Relaxed surfaces of AlTa2IrO8 (Cmm2)

Miller indices refer to the conventional cell with roughly a = 6.6 Å, b = 6.6 Å, c = 6.0 Å. A slab's termination, or an adsorbate's site, needn't be the most stable one. Unless it was free, the lattice is the bulk crystal's, which may come from another functional.

A (010) slab (3 Al, 3 Ir, 24 O and 6 Ta atoms), relaxed in RPBE:
36
Lattice="5.979 0 0 0 6.6723 0 0 0 24.6216" pbc="T T F"
O 5.266 0 7.393
O 2.311 0 7.703
Ta 3.932 0 8.684
O 0.744 2.1 8.799
O 3.819 2.127 8.753
O 3.819 4.545 8.753
O 0.744 4.572 8.799
Ir 0.713 0 8.916
Al 5.263 3.336 8.996
Ta 2.25 3.336 9.099
O 2.267 0 10.317
O 5.079 0 10.34
O 5.207 3.336 10.827
O 2.246 3.336 11
Ta 2.141 0 12.311
Al 5.168 0 12.311
O 0.661 1.282 12.311
O 3.738 1.36 12.311
Ir 0.649 3.336 12.311
Ta 3.974 3.336 12.311
O 3.738 5.312 12.311
O 0.661 5.391 12.311
O 2.246 3.336 13.622
O 5.207 3.336 13.794
O 2.267 0 14.304
O 5.079 0 14.282
Ta 2.25 3.336 15.523
Al 5.263 3.336 15.626
Ir 0.713 0 15.705
O 0.744 2.1 15.823
O 0.744 4.572 15.823
Ta 3.932 0 15.938
O 3.819 2.127 15.869
O 3.819 4.545 15.869
O 2.311 0 16.919
O 5.266 0 17.229

A (010) slab with H added as an adsorbate (3 Al, 1 H, 3 Ir, 24 O and 6 Ta atoms, net moment 0.1 μB), relaxed in RPBE with the first 23 atoms held:
37
Lattice="5.979 0 0 0 6.6723 0 0 0 24.6216" pbc="T T F"
O 5.266 0 6.143
O 2.311 0 6.453
Ta 3.932 0 7.434
O 0.744 2.1 7.549
O 3.819 2.127 7.503
O 3.819 4.545 7.503
O 0.744 4.572 7.549
Ir 0.713 0 7.666
Al 5.263 3.336 7.746
Ta 2.25 3.336 7.849
O 2.267 0 9.067
O 5.079 0 9.09
O 5.207 3.336 9.577
O 2.246 3.336 9.75
Ta 2.141 0 11.061
Al 5.168 0 11.061
O 0.661 1.282 11.061
O 3.738 1.36 11.061
Ir 0.649 3.336 11.061
Ta 3.974 3.336 11.061
O 3.738 5.312 11.061
O 0.661 5.391 11.061
O 2.246 3.336 12.372
O 5.172 3.329 12.578
O 5.126 0.015 13.027
O 2.287 6.668 13.198
Ta 2.208 3.352 14.251
Al 5.23 3.336 14.405
Ir 0.64 0.006 14.519
Ta 3.978 0 14.587
O 0.691 4.559 14.626
O 0.703 2.128 14.655
O 3.781 2.101 14.69
O 3.797 4.58 14.669
O 2.221 6.612 15.846
O 5.17 0.019 16.036
H 2.089 0.461 16.651

A (010) slab with H added as an adsorbate (3 Al, 1 H, 3 Ir, 24 O and 6 Ta atoms, net moment 0.7 μB), relaxed in RPBE with the first 23 atoms held:
37
Lattice="5.979 0 0 0 6.6723 0 0 0 24.6216" pbc="T T F"
O 5.266 0 6.143
O 2.311 0 6.453
Ta 3.932 0 7.434
O 0.744 2.1 7.549
O 3.819 2.127 7.503
O 3.819 4.545 7.503
O 0.744 4.572 7.549
Ir 0.713 0 7.666
Al 5.263 3.336 7.746
Ta 2.25 3.336 7.849
O 2.267 0 9.067
O 5.079 0 9.09
O 5.207 3.336 9.577
O 2.246 3.336 9.75
Ta 2.141 0 11.061
Al 5.168 0 11.061
O 0.661 1.282 11.061
O 3.738 1.36 11.061
Ir 0.649 3.336 11.061
Ta 3.974 3.336 11.061
O 3.738 5.312 11.061
O 0.661 5.391 11.061
O 2.246 3.336 12.372
O 5.183 3.339 12.568
O 5.058 6.667 13.032
O 2.278 6.657 13.187
Ta 2.251 3.333 14.267
Al 5.271 3.322 14.391
Ir 0.655 6.665 14.519
O 0.734 2.102 14.613
Ta 3.819 6.668 14.589
O 3.848 2.092 14.689
O 0.727 4.552 14.652
O 3.858 4.562 14.718
O 2.266 6.661 15.71
O 5.25 0.056 16.12
H 5.415 5.985 16.723
